Relaxed surfaces of MnNb35N18 (P1)

Miller indices refer to the conventional cell with roughly a = 9.2 Å, b = 9.2 Å, c = 9.9 Å, alpha = 90.0°, beta = 90.0°, gamma = 120.0°. A slab's termination, or an adsorbate's site, needn't be the most stable one. Unless it was free, the lattice is the bulk crystal's, which may come from another functional.

A (101) slab (2 Mn, 36 N and 70 Nb atoms, net moment 1.2 μB), relaxed in r2SCAN with the first 42 atoms held:
108
Lattice="9.1846 0 0 -4.595 12.7091 0 0 0 26.8039" pbc="T T F"
Nb 0.002 6.83 11.1
Nb 3.055 6.755 11.1
Nb 6.121 6.777 11.065
N -3.076 11.875 11.519
N 3.045 11.864 11.556
Nb 4.577 4.332 11.919
Nb -1.498 4.307 11.983
Nb 1.533 4.319 11.955
Nb 7.68 1.242 12.144
N 0.02 2.773 12.052
N 3.051 2.78 12.054
Nb 1.53 1.231 12.15
Nb 4.583 1.252 12.156
N -1.54 6.398 12.556
N 1.518 6.388 12.58
Nb 1.522 11.445 13.044
Nb 4.599 11.434 13.009
Nb -1.552 11.469 13.002
N -0.011 9.966 13.109
Nb 4.572 8.429 13.159
Nb -1.543 8.485 13.167
Nb 1.498 8.463 13.207
N 6.133 0.844 13.596
Nb -0.022 5.997 14.049
Nb 6.094 5.953 14.004
N 4.571 4.426 14.091
Nb 3.023 5.934 14.066
Nb 3.044 2.906 14.211
Nb 6.127 2.941 14.155
Nb 0.002 2.962 14.198
N 3.046 8.015 14.65
N 6.1 8.025 14.624
Nb 4.567 0.43 15.035
Nb 7.667 0.435 15.056
Nb 1.516 0.454 15.05
N -1.535 11.623 15.164
N 4.598 11.616 15.157
Nb -3.042 10.101 15.255
Mn -0.024 10.077 15.265
Nb 3.06 10.1 15.254
N 7.639 2.526 15.643
N 1.513 2.52 15.683
N -3.078 8.58 7.619
N 4.613 12.152 7.77
Nb 4.652 0.657 7.962
Nb 1.508 1.012 8.027
Nb 7.638 1.014 8.03
Nb -3.083 10.549 8.018
Nb 0.003 10.724 8.087
Nb 3.133 10.67 8.202
N 1.601 3 8.478
N 7.595 2.986 8.507
N 0.013 6.535 8.835
N 3.064 6.585 8.842
Nb -1.566 8.099 8.843
Nb 4.543 8.123 8.82
Nb 1.509 8.071 8.925
Nb 1.587 5.025 9.081
Nb -1.407 4.981 9.171
Mn 4.47 5.19 9.295
N -1.545 10.187 9.43
N 1.501 10.175 9.455
Nb 3.099 2.637 9.903
Nb 6.076 2.625 9.925
Nb 0.016 2.661 9.895
N 4.578 1.074 10.013
Nb -1.574 12.309 10.061
Nb 1.522 12.279 10.131
Nb 4.581 12.26 10.058
N 6.093 4.709 10.417
Nb -3.081 9.795 10.908
Nb -0.026 9.819 10.923
Nb 3.027 9.77 10.947
N 4.577 8.273 10.97
Nb -1.594 7.585 16.132
Nb 4.571 7.617 16.125
N -0.016 6.092 16.227
Nb 1.518 7.617 16.158
Nb -1.574 4.603 16.253
Nb 1.514 4.595 16.277
Nb 4.567 4.566 16.265
N 1.555 9.683 16.736
Nb -0.021 2.133 17.142
Nb 3.032 2.079 17.127
Nb 6.117 2.087 17.084
N 4.578 0.59 17.185
Nb -1.483 11.709 17.308
Nb 1.483 11.749 17.275
Nb 4.597 11.748 17.311
N 3.049 4.194 17.762
N 6.086 4.21 17.752
Nb -0.144 9.205 17.902
Nb -3.083 9.38 18.143
Nb 3.149 9.434 18.115
Nb 3.053 6.277 18.229
Nb -0.111 6.199 18.326
Nb 6.089 6.315 18.309
N 4.548 7.84 18.4
N -1.586 7.792 18.46
N -3.017 11.438 18.717
N 2.984 11.467 18.692
Nb 1.486 3.739 19.091
Nb 4.576 3.688 19.122
Nb 7.688 3.766 19.052
Nb 1.502 0.688 19.2
Nb 7.632 0.72 19.178
Nb 4.545 1.01 19.242
N -0.022 2.254 19.434

A (101) slab (2 Mn, 36 N and 70 Nb atoms, net moment 0.7 μB), relaxed in r2SCAN with the first 42 atoms held:
108
Lattice="9.1846 0 0 -4.595 12.7091 0 0 0 26.7849" pbc="T T F"
N -3.076 11.875 11.112
N 3.045 11.864 11.148
Nb 1.533 4.319 11.547
Nb 4.577 4.332 11.511
N 0.02 2.773 11.644
N 3.051 2.78 11.646
Nb -1.498 4.307 11.575
Nb 1.53 1.231 11.742
Nb 7.68 1.242 11.737
Nb 4.583 1.252 11.748
N -1.54 6.398 12.148
N 1.518 6.388 12.172
Nb 1.522 11.445 12.636
Nb 4.599 11.434 12.601
Nb -1.552 11.469 12.594
N -0.011 9.966 12.701
Nb 4.572 8.429 12.751
Nb -1.543 8.485 12.759
Nb 1.498 8.463 12.799
N 6.133 0.844 13.188
Nb -0.022 5.997 13.641
Nb 6.094 5.953 13.596
Nb 6.127 2.941 13.747
N 4.571 4.426 13.683
Nb 3.023 5.934 13.658
Nb 3.044 2.906 13.803
Nb 0.002 2.962 13.79
N 3.046 8.015 14.242
N 6.1 8.025 14.217
Nb 4.567 0.43 14.627
Nb 7.667 0.435 14.648
Nb 1.516 0.454 14.642
N 4.598 11.616 14.749
Nb -3.042 10.101 14.847
Nb 3.06 10.1 14.846
N -1.535 11.623 14.756
Mn -0.024 10.077 14.857
N 7.639 2.526 15.235
N 1.513 2.52 15.275
Nb -1.566 7.617 15.698
Nb 1.511 7.629 15.736
Nb 4.581 7.576 15.698
N 4.574 12.164 7.358
Nb 4.565 0.642 7.548
Nb 1.521 1.02 7.587
Nb 7.642 0.995 7.625
Nb 3.102 10.636 7.733
Nb -3.108 10.667 7.703
Nb -0.004 10.69 7.662
N 1.6 2.994 8.072
N 7.587 2.971 8.1
N 0.013 6.524 8.422
N 3.077 6.582 8.417
Nb 1.521 8.072 8.494
Nb 4.498 8.18 8.475
Nb -1.511 8.113 8.567
Nb -1.415 4.973 8.738
Nb 1.592 5.03 8.681
Mn 4.489 5.23 8.886
N -1.534 10.196 9.014
N 1.51 10.175 9.031
Nb 3.094 2.629 9.495
Nb 6.072 2.628 9.511
Nb 0.015 2.657 9.485
N 4.582 1.071 9.605
Nb 4.574 12.256 9.644
Nb -1.558 12.3 9.669
Nb 1.526 12.292 9.706
N 6.094 4.714 10.006
Nb -3.072 9.803 10.511
Nb -0.017 9.823 10.512
Nb 3.025 9.785 10.542
Nb 6.145 6.787 10.641
N 4.595 8.288 10.567
Nb 0.002 6.805 10.685
Nb 3.036 6.797 10.702
Nb -1.565 4.618 15.846
N -0.027 6.108 15.82
Nb 1.511 4.601 15.876
Nb 4.561 4.568 15.853
N 1.567 9.685 16.327
Nb -0.009 2.128 16.728
Nb 3.019 2.072 16.725
Nb 6.116 2.095 16.669
N 4.578 0.588 16.776
Nb -1.48 11.709 16.899
Nb 4.597 11.74 16.9
Nb 1.487 11.751 16.864
N 3.041 4.201 17.343
N 6.083 4.209 17.325
Nb -0.148 9.234 17.475
Nb -3.08 9.378 17.728
Nb 3.16 9.435 17.688
Nb 3.017 6.29 17.946
Nb 6.086 6.312 17.868
Nb -0.061 6.254 17.979
N -1.587 7.789 18.007
N 4.559 7.831 17.974
N -3.017 11.423 18.308
N 2.994 11.457 18.29
Nb 7.714 3.737 18.588
Nb 4.579 3.654 18.695
Nb 1.494 0.681 18.775
Nb 7.636 0.709 18.768
Nb 4.572 0.999 18.828
Nb 1.522 3.831 18.778
N 0.016 2.262 19.025
N 1.493 5.784 19.171

A (10-1) slab (2 Mn, 36 N and 70 Nb atoms, net moment 2 μB), relaxed in r2SCAN with the first 41 atoms held:
108
Lattice="9.1846 0 0 -4.5837 12.7133 0 0 0 26.7536" pbc="T T F"
N -0.005 4.423 11.057
Nb -1.548 12.004 11.513
Nb 1.528 11.969 11.533
Nb 4.599 11.995 11.473
N 1.517 0.825 11.591
N 7.647 0.798 11.587
Nb -0.012 2.344 11.669
Nb 3.058 2.347 11.726
Nb 6.099 2.303 11.713
N -1.53 9.932 12.119
N 4.624 9.932 12.112
Nb -1.557 4.792 12.517
Nb 1.517 4.854 12.521
Nb 4.574 4.824 12.566
N 6.117 6.332 12.649
N 3.059 6.372 12.647
Nb -1.537 7.852 12.708
Nb 1.546 7.915 12.73
Nb 4.605 7.878 12.76
N 4.59 2.725 13.159
Nb 3.106 10.331 13.594
Nb -3.048 10.361 13.6
Nb -0.004 10.399 13.606
Mn 4.577 0.643 13.733
N 1.566 11.853 13.67
Nb 1.559 0.658 13.755
Nb 7.661 0.659 13.753
N -0.01 8.298 14.166
Nb 0.015 3.139 14.571
Nb 6.123 3.108 14.589
Nb 3.048 3.153 14.603
N -1.539 4.651 14.677
N 1.525 4.689 14.68
Nb -0.018 6.207 14.747
Nb 3.037 6.226 14.81
Nb 6.107 6.17 14.807
N 0.015 1.081 15.212
N 3.065 1.076 15.221
Nb -1.558 8.648 15.633
Nb 1.513 8.713 15.639
Nb 4.582 8.679 15.691
N 1.522 4.167 7.353
Nb 3.108 2.727 7.546
Nb 5.997 2.914 7.513
Nb 0.054 2.644 7.609
Nb 6.17 5.604 7.669
Mn 0.11 5.684 7.7
Nb 2.947 5.655 7.751
N -0.039 0.637 8.057
N -3.03 9.715 8.327
N 3.103 9.687 8.289
Nb 1.642 8.116 8.441
Nb 4.636 8.217 8.436
Nb -1.484 8.144 8.473
Nb 4.593 11.285 8.582
Nb 1.633 11.102 8.783
Nb -1.629 11.195 8.752
N -1.483 6.095 8.974
N 4.614 6.118 8.972
Nb 1.545 0.931 9.419
Nb 7.589 0.91 9.426
Nb 4.599 0.966 9.465
N 3.062 2.51 9.592
N 6.115 2.501 9.565
Nb 1.506 3.995 9.632
Nb 7.663 3.99 9.597
Nb 4.589 4.045 9.673
N -0.002 11.602 10.043
Nb -0.022 6.519 10.493
Nb 3.098 6.519 10.493
Nb 6.112 6.511 10.498
N 1.544 8.01 10.548
Nb -3.052 9.511 10.618
Nb -0.001 9.506 10.621
Nb 3.131 9.492 10.625
N -3.072 10.206 15.785
N 3.08 10.213 15.794
Nb -1.522 11.715 15.809
Nb 1.54 11.727 15.801
Nb 4.604 11.748 15.888
N 4.571 6.604 16.262
Nb 1.528 1.524 16.695
Nb 4.566 1.499 16.667
Nb 7.719 1.552 16.676
N 6.119 2.999 16.725
Nb 1.517 4.555 16.82
Nb 4.613 4.543 16.856
Nb -1.557 4.56 16.87
N 0.014 12.089 17.273
Nb 6.236 7.046 17.491
Nb 2.992 6.889 17.647
Nb 0.006 6.915 17.656
Nb 0.018 9.97 17.775
N 1.546 8.447 17.922
N -1.488 8.49 17.94
Nb -3.042 10.028 17.947
Nb 3.079 10.015 17.944
N 3.069 4.886 18.249
N -0.014 4.868 18.265
Nb -1.631 12.552 18.529
Nb 1.651 12.586 18.494
Nb 4.608 12.502 18.713
Nb 6.109 2.686 18.764
Nb 0.009 2.859 18.766
Nb 3.096 2.941 18.759
N 7.71 1.343 19.015
N 1.569 1.37 18.973
N 4.601 10.53 19.14
